Relaxed point defects in Sr3Hg9TeS11 (C2)

Each is one defect in a periodic cell, named by the atoms that it adds and removes. Nearby atoms may have rearranged, and its site needn't be the most stable one. Unless it was free, the lattice is the bulk crystal's, which may come from another functional.

One S vacancy (Hg27S32Sr9Te3, charge +2), loosely relaxed in r2SCAN+rVV10:
71
Lattice="0.0444 0 10.1385 7.2565 -12.4243 0.0577 7.2565 12.4243 0.0577" pbc="T T T"
Te 7.214 -10.42 0.08
S 7.256 2.103 0.066
Te 7.242 6.198 0.078
S 7.313 10.349 0.061
S 3.68 0.282 0.446
S 10.993 4.363 0.542
S 11.104 -4.024 0.575
Hg 9.056 -3.004 1.396
Hg 8.415 -7.757 1.476
Hg 8.506 8.874 1.611
Hg 8.432 0.708 1.707
Sr 4.765 2.76 1.692
Sr 4.769 -5.526 1.755
Sr 12.182 -1.338 1.781
Hg 1.323 0.557 1.835
Hg 4.664 -1.326 1.935
Hg 8.562 4.744 1.913
Hg 11.967 2.711 1.972
Hg 4.93 6.887 2.034
S 2.099 3.17 3.014
S 9.408 -1.049 3.084
S 9.363 7.203 3.111
S 5.402 -3.084 3.432
S 1.856 -1.093 3.513
S 9.087 2.995 3.521
S 5.529 5.087 3.535
S 12.641 1.016 3.58
S 5.686 0.837 3.713
S 5.662 9.066 3.746
S 5.707 -7.494 3.79
Hg 3.602 4.835 4.933
Hg 3.518 -3.366 4.958
Sr 7.298 -9.74 5.111
Sr 7.233 -1.323 5.093
Hg 10.8 0.773 5.126
Hg 7.259 2.752 5.111
Hg 3.808 0.728 5.205
Hg 10.965 4.854 5.2
Sr 7.295 6.986 5.174
Hg 7.33 11.062 5.167
Hg 11.115 -3.285 5.362
Hg 7.062 -6.231 5.737
S 8.984 -7.49 6.48
S 8.863 0.784 6.511
S 8.884 9.097 6.51
S 5.193 -5.044 6.609
S 9.109 -3.167 6.705
S 12.72 -1.124 6.737
S 1.904 0.999 6.712
S 5.436 3.087 6.687
S 9.124 5.122 6.76
S 5.164 -0.959 7.129
S 12.471 3.099 7.236
S 5.197 7.281 7.207
Hg 5.915 -3.554 8.337
Hg 9.686 -1.345 8.266
Hg 9.823 6.898 8.299
Hg 13.112 0.598 8.423
Hg 2.634 2.611 8.352
Hg 5.992 4.745 8.367
Sr 9.792 -5.509 8.549
Sr 2.559 -1.416 8.479
Sr 9.78 2.731 8.549
Hg 6.112 0.71 8.577
Hg 6.252 8.946 8.557
Hg 6.014 -7.728 8.774
S 3.537 4.357 9.695
S 3.539 -3.938 9.77
S 10.79 0.162 9.797
Te 7.094 -1.965 10.096
S 7.283 -6.185 10.182

One S vacancy (Hg27S32Sr9Te3), loosely relaxed in r2SCAN+rVV10:
71
Lattice="0.0444 0 10.1385 7.2565 -12.4243 0.0577 7.2565 12.4243 0.0577" pbc="T T T"
Te 7.232 6.188 0.07
S 7.197 10.354 0.108
Te 7.347 -2.361 0.287
S 3.71 0.256 0.429
S 10.987 4.403 0.497
S 10.633 -4.068 0.835
Hg 8.396 -7.806 1.476
Sr 4.782 -5.472 1.685
Hg 8.429 0.561 1.698
Sr 4.803 2.747 1.662
Hg 8.434 8.91 1.652
Sr 11.921 -1.471 1.804
Hg 4.816 -1.364 1.833
Hg 1.311 0.6 1.799
Hg 11.963 2.76 1.942
Hg 8.625 4.728 1.869
Hg 4.81 6.809 1.907
Hg 8.741 -4.136 2.657
S 2.141 3.115 2.973
S 9.33 -1.128 3.146
S 9.344 7.219 3.088
S 1.804 -1.105 3.45
S 5.295 -3.082 3.522
S 12.63 1.032 3.528
S 9.093 2.987 3.497
S 5.521 5.093 3.495
S 5.741 -7.384 3.698
S 5.688 0.8 3.706
S 5.653 9.05 3.77
Hg 7.501 -5.371 4.771
Hg 3.418 -3.299 4.998
Hg 10.725 0.764 5.027
Hg 3.657 4.892 5.027
Sr 7.284 -9.511 5.063
Sr 7.229 -1.337 5.149
Hg 7.305 2.756 5.109
Hg 7.254 11.108 5.08
Hg 3.804 0.755 5.164
Sr 7.267 6.957 5.164
Hg 11.158 5.048 5.276
Hg 11.097 -3.251 5.378
S 8.892 -7.265 6.311
S 8.858 0.799 6.529
S 8.809 9.108 6.542
S 1.89 1.064 6.624
S 5.46 3.104 6.645
S 5.714 -5.246 6.669
S 12.728 -1.123 6.75
S 9.232 5.201 6.744
S 9.144 -3.079 6.789
S 5.14 -1.081 7.179
S 12.451 3.087 7.171
S 5.161 7.278 7.242
Hg 2.6 2.738 8.218
Hg 9.888 6.946 8.3
Hg 6.124 -7.516 8.399
Hg 6.057 -3.539 8.387
Hg 13.165 0.618 8.388
Hg 6.018 4.709 8.363
Sr 9.703 -5.489 8.547
Sr 2.471 -1.352 8.478
Hg 9.668 -1.389 8.502
Sr 9.796 2.745 8.526
Hg 6.181 8.944 8.594
Hg 6.175 0.409 8.732
S 3.557 -3.855 9.721
S 3.565 4.373 9.653
S 10.843 0.245 9.831
Te 7.296 -10.378 10.149
S 7.281 -6.261 10.17
S 7.328 1.964 10.195

One S vacancy (Hg27S32Sr9Te3, charge -2), loosely relaxed in r2SCAN+rVV10:
71
Lattice="0.0444 0 10.1385 7.2565 -12.4243 0.0577 7.2565 12.4243 0.0577" pbc="T T T"
Te 7.255 -10.157 0.057
Te 7.256 -2.267 0.059
S 7.257 1.979 0.058
Te 7.256 6.193 0.058
S 7.256 10.313 0.057
S 3.674 0.234 0.404
S 11.006 -3.925 0.533
S 10.959 4.359 0.506
Hg 8.099 -7.125 1.463
Sr 4.825 -5.573 1.636
Hg 8.423 0.574 1.681
Sr 4.771 2.692 1.734
Hg 8.445 8.936 1.71
Sr 12.066 -1.407 1.824
Hg 1.271 0.705 1.803
Hg 4.682 -1.356 1.879
Hg 8.599 4.696 1.863
Hg 4.794 6.877 1.909
Hg 8.665 -3.548 1.957
Hg 12.008 2.771 1.979
S 9.374 -1.118 3.089
S 9.411 7.185 3.07
S 2.276 2.842 3.224
S 1.716 -1.164 3.346
S 5.38 -3.115 3.391
S 12.672 1.013 3.527
S 9.057 2.957 3.502
S 5.419 5.126 3.489
S 5.703 -7.446 3.73
S 5.702 0.732 3.743
S 9.236 -5.094 3.765
S 5.697 9.06 3.775
Hg 3.568 1.062 4.894
Hg 3.419 4.841 4.883
Hg 3.563 -3.49 5.01
Sr 7.278 -9.594 5.127
Hg 7.279 -5.486 5.128
Sr 7.278 -1.389 5.127
Hg 7.279 2.669 5.127
Sr 7.279 6.919 5.127
Hg 7.278 11.025 5.127
Hg 10.993 -3.49 5.246
Hg 10.99 1.062 5.362
Hg 11.139 4.841 5.373
S 8.854 -7.446 6.525
S 5.321 -5.094 6.49
S 8.855 0.732 6.511
S 8.858 9.062 6.479
S 1.884 1.012 6.726
S 5.499 2.957 6.752
S 9.139 5.126 6.766
S 9.175 -3.115 6.864
S 12.838 -1.164 6.906
S 12.281 2.841 7.03
S 5.184 -1.119 7.167
S 5.146 7.184 7.183
Hg 5.894 -3.549 8.3
Hg 2.548 2.769 8.277
Hg 9.763 6.877 8.347
Sr 2.492 -1.407 8.43
Hg 9.872 -1.356 8.377
Hg 5.959 4.695 8.391
Hg 13.285 0.702 8.451
Sr 9.787 2.692 8.521
Hg 6.112 8.935 8.543
Sr 9.732 -5.574 8.62
Hg 6.134 0.573 8.574
Hg 6.462 -7.121 8.794
S 3.55 -3.925 9.722
S 3.598 4.358 9.748
S 10.882 0.233 9.851

One S vacancy (Hg27S32Sr9Te3, charge -1, atomic moments summing to 0.7 μB), relaxed in r2SCAN+rVV10:
71
Lattice="0.0444 0 10.1385 7.2565 -12.4243 0.0577 7.2565 12.4243 0.0577" pbc="T T T"
Te 7.257 -10.356 0.058
Te 7.259 -2.254 0.057
S 7.258 2.019 0.058
Te 7.256 6.192 0.059
S 7.256 10.312 0.057
S 3.711 0.228 0.434
S 10.981 -3.937 0.52
S 10.988 4.381 0.532
Hg 8.171 -7.321 1.334
Sr 4.853 -5.551 1.666
Hg 8.431 0.597 1.66
Sr 4.712 2.738 1.725
Hg 8.449 8.916 1.688
Sr 12.058 -1.409 1.782
Hg 8.608 -3.651 1.898
Hg 4.707 -1.382 1.898
Hg 1.369 0.735 1.922
Hg 8.603 4.73 1.877
Hg 4.775 6.868 1.901
Hg 12.044 2.762 1.967
S 2.065 3.149 2.981
S 9.36 -1.115 3.069
S 9.419 7.2 3.082
S 5.404 -3.114 3.447
S 1.785 -1.166 3.425
S 9.054 2.972 3.499
S 5.411 5.121 3.495
S 12.671 1.009 3.568
S 5.691 -7.467 3.723
S 9.184 -5.178 3.685
S 5.669 0.781 3.738
S 5.683 9.047 3.734
Hg 3.426 4.824 4.893
Hg 3.553 -3.442 5.024
Sr 7.279 -9.554 5.127
Hg 7.279 -5.519 5.127
Sr 7.28 -1.343 5.127
Hg 10.805 0.806 5.093
Hg 7.28 2.767 5.128
Sr 7.279 6.94 5.127
Hg 7.279 11.028 5.127
Hg 11.006 -3.442 5.23
Hg 3.753 0.806 5.161
Hg 11.133 4.824 5.36
S 8.867 -7.467 6.531
S 8.89 0.781 6.516
S 8.875 9.048 6.519
S 5.373 -5.178 6.569
S 1.887 1.008 6.686
S 9.155 -3.114 6.807
S 12.772 -1.165 6.827
S 5.504 2.97 6.756
S 9.148 5.122 6.759
S 5.199 -1.115 7.185
S 5.139 7.199 7.172
S 12.494 3.15 7.274
Hg 13.188 0.735 8.33
Hg 2.516 2.762 8.286
Hg 5.952 -3.651 8.355
Hg 9.852 -1.382 8.357
Hg 5.957 4.73 8.377
Hg 9.783 6.868 8.353
Sr 2.501 -1.409 8.472
Sr 9.847 2.738 8.529
Sr 9.705 -5.551 8.588
Hg 6.129 0.597 8.594
Hg 6.11 8.915 8.565
Hg 6.389 -7.318 8.921
S 3.578 -3.937 9.733
S 3.571 4.38 9.722
S 10.847 0.228 9.819

One S vacancy (Hg27S32Sr9Te3, charge +1, atomic moments summing to 0.6 μB), loosely relaxed in r2SCAN+rVV10:
71
Lattice="0.0444 0 10.1385 7.2565 -12.4243 0.0577 7.2565 12.4243 0.0577" pbc="T T T"
Te 7.247 -10.376 0.12
S 7.317 -6.221 0.061
Te 7.18 -2.138 0.176
S 7.265 10.306 0.15
S 10.864 -3.632 0.362
S 3.672 0.169 0.499
S 11.017 4.446 0.488
Te 6.661 5.46 0.767
Hg 8.531 -7.601 1.648
Sr 4.83 2.693 1.613
Hg 8.463 8.751 1.567
Sr 4.889 -5.478 1.704
Hg 8.535 0.736 1.683
Hg 5.175 7.483 1.734
Sr 12.004 -1.3 1.796
Hg 1.274 0.48 1.818
Hg 4.711 -1.458 1.928
Hg 8.698 -3.532 1.967
Hg 12.052 2.792 1.961
Hg 9.021 4.939 2.111
S 2.255 3.172 3.049
S 9.359 -1.069 3.126
S 9.458 7.266 3.17
S 9.22 2.815 3.395
S 9.206 -5.303 3.589
S 5.399 -3.135 3.569
S 1.803 -1.117 3.554
S 12.663 1.025 3.593
S 5.691 -7.472 3.716
S 5.616 0.771 3.747
S 5.586 9.032 3.766
Hg 10.701 0.797 5.035
Hg 7.299 2.415 4.995
Sr 7.258 -9.591 5.095
Hg 7.328 -5.577 5.127
Hg 3.534 -3.362 5.094
Sr 7.267 -1.345 5.139
Hg 3.371 4.457 5.07
Sr 7.239 6.908 5.131
Hg 3.697 0.687 5.171
Hg 7.257 11.106 5.201
Hg 10.901 -3.468 5.263
Hg 11.079 4.873 5.28
S 5.767 4.279 5.643
S 8.767 0.864 6.516
S 8.834 9.043 6.518
S 8.704 -7.485 6.594
S 5.504 -5.272 6.735
S 1.828 0.972 6.682
S 9.134 5.122 6.735
S 9.074 -3.109 6.83
S 12.696 -1.135 6.828
S 5.143 -1.077 7.165
S 12.45 3.076 7.246
S 5.219 7.323 7.225
Hg 2.471 2.708 8.245
Hg 5.937 4.799 8.205
Hg 9.882 6.845 8.241
Hg 6.04 -3.592 8.393
Hg 13.161 0.659 8.431
Sr 9.824 -5.552 8.543
Sr 2.488 -1.445 8.491
Hg 9.803 -1.44 8.453
Hg 6.207 -7.634 8.555
Sr 9.753 2.786 8.551
Hg 6.104 9.034 8.606
Hg 6.169 0.458 8.661
S 3.598 4.277 9.614
S 3.481 -4.004 9.735
S 10.794 0.29 9.79
S 7.29 2.007 10.109

One S vacancy (Hg27S32Sr9Te3, charge +2), relaxed in HSE06:
71
Lattice="0.0444 0 10.1385 7.2565 -12.4243 0.0577 7.2565 12.4243 0.0577" pbc="T T T"
Te 7.213 -10.453 0.082
S 7.26 2.082 0.065
Te 7.237 6.174 0.08
S 7.311 10.337 0.064
S 3.682 0.263 0.46
S 11.074 -4.035 0.584
S 10.996 4.354 0.554
Hg 8.4 -7.775 1.449
Hg 9.043 -2.997 1.405
Hg 8.497 8.858 1.589
Sr 4.754 -5.525 1.75
Hg 8.426 0.692 1.686
Sr 4.759 2.742 1.692
Sr 12.175 -1.347 1.786
Hg 1.349 0.57 1.825
Hg 4.699 -1.316 1.94
Hg 8.586 4.745 1.907
Hg 11.993 2.725 1.975
Hg 4.944 6.903 2.026
S 2.088 3.19 2.997
S 9.382 -1.053 3.064
S 9.351 7.206 3.089
S 5.399 -3.085 3.43
S 1.827 -1.079 3.507
S 9.066 2.993 3.514
S 5.514 5.101 3.522
S 12.638 1.025 3.57
S 5.661 0.836 3.74
S 5.698 -7.483 3.813
S 5.634 9.067 3.765
Hg 3.503 -3.357 4.911
Hg 3.595 4.839 4.901
Sr 7.297 -9.735 5.109
Sr 7.222 -1.315 5.101
Hg 10.798 0.776 5.093
Hg 7.261 2.748 5.11
Hg 3.816 0.729 5.249
Hg 10.984 4.868 5.245
Sr 7.301 7.005 5.172
Hg 7.326 11.06 5.167
Hg 11.122 -3.287 5.402
Hg 7.065 -6.211 5.718
S 8.99 -7.464 6.439
S 8.886 0.78 6.491
S 8.909 9.108 6.486
S 5.219 -5.019 6.605
S 9.112 -3.164 6.71
S 12.747 -1.113 6.75
S 1.906 1.01 6.72
S 5.466 3.089 6.692
S 9.134 5.128 6.769
S 5.176 -0.963 7.156
S 5.214 7.285 7.225
S 12.492 3.106 7.26
Hg 5.896 -3.54 8.349
Hg 9.666 -1.337 8.252
Hg 2.602 2.633 8.345
Hg 9.806 6.907 8.29
Hg 13.101 0.6 8.436
Hg 5.972 4.749 8.371
Sr 9.807 -5.519 8.541
Sr 2.567 -1.422 8.481
Hg 6.122 0.686 8.602
Sr 9.797 2.713 8.552
Hg 6.253 8.939 8.577
Hg 6.032 -7.751 8.814
S 3.536 -3.951 9.75
S 3.533 4.349 9.687
S 10.79 0.136 9.785
Te 7.111 -1.984 10.097
S 7.288 -6.189 10.191

One S vacancy (Hg27S32Sr9Te3), relaxed in HSE06:
71
Lattice="0.0444 0 10.1385 7.2565 -12.4243 0.0577 7.2565 12.4243 0.0577" pbc="T T T"
S 7.285 1.946 0.064
Te 7.226 6.16 0.073
S 7.198 10.341 0.107
Te 7.345 -2.385 0.273
S 3.711 0.235 0.443
S 10.988 4.393 0.503
S 10.618 -4.08 0.864
Hg 8.378 -7.831 1.444
Hg 8.425 8.894 1.628
Sr 4.772 -5.477 1.689
Hg 8.427 0.537 1.681
Sr 4.787 2.728 1.663
Sr 11.911 -1.47 1.815
Hg 4.839 -1.359 1.841
Hg 1.331 0.602 1.792
Hg 8.648 4.736 1.866
Hg 4.837 6.828 1.908
Hg 11.988 2.783 1.954
Hg 8.711 -4.134 2.643
S 2.121 3.122 2.952
S 9.323 -1.127 3.136
S 9.329 7.223 3.068
S 1.776 -1.1 3.444
S 5.304 -3.079 3.509
S 12.622 1.047 3.526
S 9.071 2.991 3.491
S 5.502 5.104 3.488
S 5.732 -7.371 3.717
S 5.665 0.804 3.728
S 5.625 9.059 3.792
Hg 7.511 -5.358 4.754
Hg 3.421 -3.295 4.958
Hg 10.715 0.767 4.993
Hg 3.637 4.899 4.983
Sr 7.284 -9.497 5.063
Sr 7.235 -1.321 5.143
Hg 7.308 2.754 5.111
Hg 7.253 11.109 5.083
Hg 3.811 0.765 5.206
Sr 7.268 6.983 5.163
Hg 11.171 5.045 5.308
Hg 11.111 -3.236 5.428
S 8.902 -7.255 6.285
S 8.878 0.804 6.512
S 8.84 9.113 6.517
S 1.894 1.07 6.637
S 5.481 3.116 6.64
S 5.768 -5.252 6.671
S 9.147 -3.072 6.8
S 12.758 -1.116 6.763
S 9.242 5.208 6.75
S 5.162 -1.079 7.192
S 12.473 3.097 7.191
S 5.169 7.284 7.255
Hg 2.576 2.753 8.216
Hg 9.873 6.961 8.286
Hg 6.133 -7.523 8.423
Hg 6.042 -3.538 8.382
Hg 13.139 0.626 8.399
Hg 5.99 4.711 8.366
Sr 9.703 -5.492 8.545
Sr 2.496 -1.372 8.478
Hg 9.646 -1.382 8.496
Sr 9.811 2.73 8.527
Hg 6.188 8.927 8.614
Hg 6.181 0.391 8.757
S 3.558 4.366 9.647
S 3.56 -3.874 9.715
S 10.839 0.223 9.821
Te 7.296 -10.404 10.15
S 7.281 -6.262 10.172

One S vacancy (Hg27S32Sr9Te3, charge +1, atomic moments summing to 0.6 μB), loosely relaxed in HSE06:
71
Lattice="0.0444 0 10.1385 7.2565 -12.4243 0.0577 7.2565 12.4243 0.0577" pbc="T T T"
Te 7.207 -10.415 0.076
S 7.245 2.031 0.078
Te 7.215 6.158 0.134
S 7.276 10.326 0.093
S 3.67 0.239 0.484
S 10.963 4.361 0.517
S 10.996 -4.081 0.651
Hg 8.354 -7.759 1.483
Hg 8.925 -3.132 1.549
Hg 8.483 8.863 1.627
Sr 4.735 -5.529 1.714
Hg 8.426 0.649 1.701
Sr 4.746 2.729 1.703
Sr 12.122 -1.378 1.82
Hg 1.313 0.595 1.83
Hg 8.621 4.717 1.901
Hg 4.666 -1.35 1.972
Hg 12.014 2.784 1.98
Hg 4.904 6.833 2.046
S 2.08 3.177 2.98
S 9.365 -1.099 3.094
S 9.352 7.196 3.106
S 5.394 -3.118 3.462
S 1.793 -1.108 3.466
S 9.032 2.925 3.482
S 12.651 1.045 3.568
S 5.474 5.066 3.594
S 5.66 -7.468 3.73
S 5.647 0.809 3.754
S 5.622 9.042 3.786
Hg 7.404 -5.569 4.891
Hg 3.582 -3.457 5.028
Hg 3.56 4.892 5.004
Sr 7.272 -9.547 5.109
Sr 7.22 -1.346 5.125
Hg 10.812 0.8 5.088
Hg 7.278 2.724 5.128
Hg 3.788 0.745 5.24
Sr 7.3 6.992 5.185
Hg 7.324 11.065 5.161
Hg 11.083 4.939 5.31
Hg 11.097 -3.303 5.404
S 8.875 -7.344 6.382
S 8.906 0.753 6.496
S 8.917 9.093 6.504
S 5.472 -5.251 6.639
S 1.866 1.057 6.678
S 9.124 -3.142 6.757
S 12.779 -1.142 6.793
S 5.533 3.019 6.767
S 9.173 5.143 6.774
S 5.142 -1.003 7.155
S 12.453 3.084 7.243
S 5.209 7.262 7.242
Hg 5.921 -3.609 8.304
Hg 9.692 -1.355 8.323
Hg 2.555 2.74 8.253
Hg 9.839 6.911 8.297
Hg 13.141 0.595 8.447
Hg 5.983 4.726 8.414
Sr 9.769 -5.544 8.526
Sr 2.525 -1.39 8.485
Hg 6.062 -7.625 8.609
Hg 6.097 0.635 8.617
Sr 9.78 2.695 8.558
Hg 6.232 8.915 8.605
S 3.525 -3.92 9.743
S 3.542 4.352 9.684
S 10.801 0.147 9.825
Te 7.099 -2.064 10.123
S 7.273 -6.199 10.175
